Relaxed surfaces of BaZnFeF7 (P21/c)

Miller indices refer to the conventional cell with roughly a = 5.6 Å, b = 10.0 Å, c = 9.6 Å, beta = 92.8°. A slab's termination, or an adsorbate's site, needn't be the most stable one. Unless it was free, the lattice is the bulk crystal's, which may come from another functional.

A (100) slab with N added as an adsorbate (8 Ba, 56 F, 8 Fe, 1 N and 8 Zn atoms, net moment 1 μB), relaxed in RPBE with the first 54 atoms held:
81
Lattice="9.905 0 0 0 10.4004 0 0 0 27.0811" pbc="T T F"
F 2.623 7.408 6.74
F 7.575 8.193 6.74
F 1.898 0.15 7
F 6.85 5.05 7
F 6.619 0.697 7.255
F 1.667 4.503 7.255
Zn 8.065 6.377 7.691
Zn 3.113 9.224 7.691
F 0.109 6.867 7.864
F 5.062 8.733 7.864
Fe 1.991 6.172 8.08
Fe 6.943 9.429 8.08
Ba 0.327 1.864 8.199
Ba 5.279 3.336 8.199
F 3.85 5.632 8.599
F 8.802 9.968 8.599
F 3.897 0.643 8.828
F 8.849 4.557 8.828
F 7.377 7.498 9.251
F 2.424 8.103 9.251
F 7.612 2.347 9.541
F 2.659 2.854 9.541
F 1.464 5.699 9.96
F 6.417 9.902 9.96
F 1.457 0.439 10.092
F 6.409 4.761 10.092
Fe 3.234 1.105 10.573
Fe 8.186 4.095 10.573
Ba 4.959 7.006 10.829
Ba 0.007 8.595 10.829
F 5.05 1.966 10.885
F 0.097 3.235 10.885
Zn 6.948 1.072 11.111
Zn 1.996 4.128 11.111
F 8.747 0.47 11.617
F 3.795 4.73 11.617
F 8.64 5.698 11.557
F 3.687 9.903 11.557
F 2.554 2.178 12.109
F 7.507 3.022 12.109
F 2.398 7.378 12.472
F 7.35 8.222 12.472
F 6.218 0.497 13.023
F 1.265 4.703 13.023
F 6.11 5.67 12.964
F 1.157 9.931 12.964
Zn 7.909 6.273 13.47
Zn 2.957 9.328 13.47
F 9.807 7.166 13.695
F 4.855 8.435 13.695
Ba 9.898 1.806 13.752
Ba 4.945 3.394 13.752
Fe 1.718 6.305 14.007
Fe 6.671 9.295 14.007
F 3.496 5.622 14.479
F 8.44 9.964 14.493
F 3.464 0.496 14.619
F 8.465 4.725 14.644
F 7.244 7.546 15.036
F 2.304 8.05 15.053
F 7.577 2.317 15.355
F 2.478 2.915 15.354
F 1.066 5.836 15.76
F 5.985 9.741 15.753
F 6.047 4.736 15.928
F 1.039 0.525 15.957
Ba 4.733 6.993 16.323
Fe 2.915 1.14 16.443
Ba 9.583 8.615 16.407
F 4.872 1.79 16.529
Fe 7.917 4.239 16.516
Zn 6.76 1.22 16.881
F 9.783 3.625 16.85
Zn 1.827 4.106 16.943
F 8.133 5.932 17.33
N 3.234 10.061 17.415
F 3.094 5.409 17.584
F 7.958 10.288 17.582
F 2.318 2.306 17.863
F 7.233 3.023 17.851
F 2.17 9.702 18.269

A (100) slab (8 Ba, 56 F, 8 Fe and 8 Zn atoms), relaxed in RPBE with the first 54 atoms held:
80
Lattice="9.905 0 0 0 10.4004 0 0 0 27.0811" pbc="T T F"
F 2.623 7.408 6.74
F 7.575 8.193 6.74
F 1.898 0.15 7
F 6.85 5.05 7
F 6.619 0.697 7.255
F 1.667 4.503 7.255
Zn 8.065 6.377 7.691
Zn 3.113 9.224 7.691
F 0.109 6.867 7.864
F 5.062 8.733 7.864
Fe 1.991 6.172 8.08
Fe 6.943 9.429 8.08
Ba 0.327 1.864 8.199
Ba 5.279 3.336 8.199
F 3.85 5.632 8.599
F 8.802 9.968 8.599
F 3.897 0.643 8.828
F 8.849 4.557 8.828
F 7.377 7.498 9.251
F 2.424 8.103 9.251
F 7.612 2.347 9.541
F 2.659 2.854 9.541
F 1.464 5.699 9.96
F 6.417 9.902 9.96
F 1.457 0.439 10.092
F 6.409 4.761 10.092
Fe 3.234 1.105 10.573
Fe 8.186 4.095 10.573
Ba 4.959 7.006 10.829
Ba 0.007 8.595 10.829
F 5.05 1.966 10.885
F 0.097 3.235 10.885
Zn 6.948 1.072 11.111
Zn 1.996 4.128 11.111
F 8.747 0.47 11.617
F 3.795 4.73 11.617
F 8.64 5.698 11.557
F 3.687 9.903 11.557
F 2.554 2.178 12.109
F 7.507 3.022 12.109
F 2.398 7.378 12.472
F 7.35 8.222 12.472
F 6.218 0.497 13.023
F 1.265 4.703 13.023
F 6.11 5.67 12.964
F 1.157 9.931 12.964
Zn 7.909 6.273 13.47
Zn 2.957 9.328 13.47
F 9.807 7.166 13.695
F 4.855 8.435 13.695
Ba 9.898 1.806 13.752
Ba 4.945 3.394 13.752
Fe 1.718 6.305 14.007
Fe 6.671 9.295 14.007
F 3.493 5.637 14.492
F 8.446 9.963 14.49
F 3.488 0.498 14.625
F 8.438 4.701 14.623
F 7.244 7.545 15.04
F 2.293 8.056 15.041
F 7.484 2.298 15.338
F 2.537 2.9 15.342
F 1.052 5.851 15.752
F 6.006 9.754 15.753
F 1.098 0.441 15.983
F 6.05 4.756 15.985
Ba 4.625 7.068 16.379
Ba 9.579 8.532 16.377
Fe 2.957 0.972 16.503
Fe 7.909 4.225 16.502
F 4.841 1.652 16.732
F 9.798 3.541 16.722
Zn 6.794 1.174 16.899
Zn 1.842 4.022 16.902
F 8.229 5.894 17.328
F 3.268 9.697 17.326
F 3.049 5.357 17.586
F 8.005 10.24 17.581
F 2.33 2.208 17.848
F 7.285 2.985 17.846
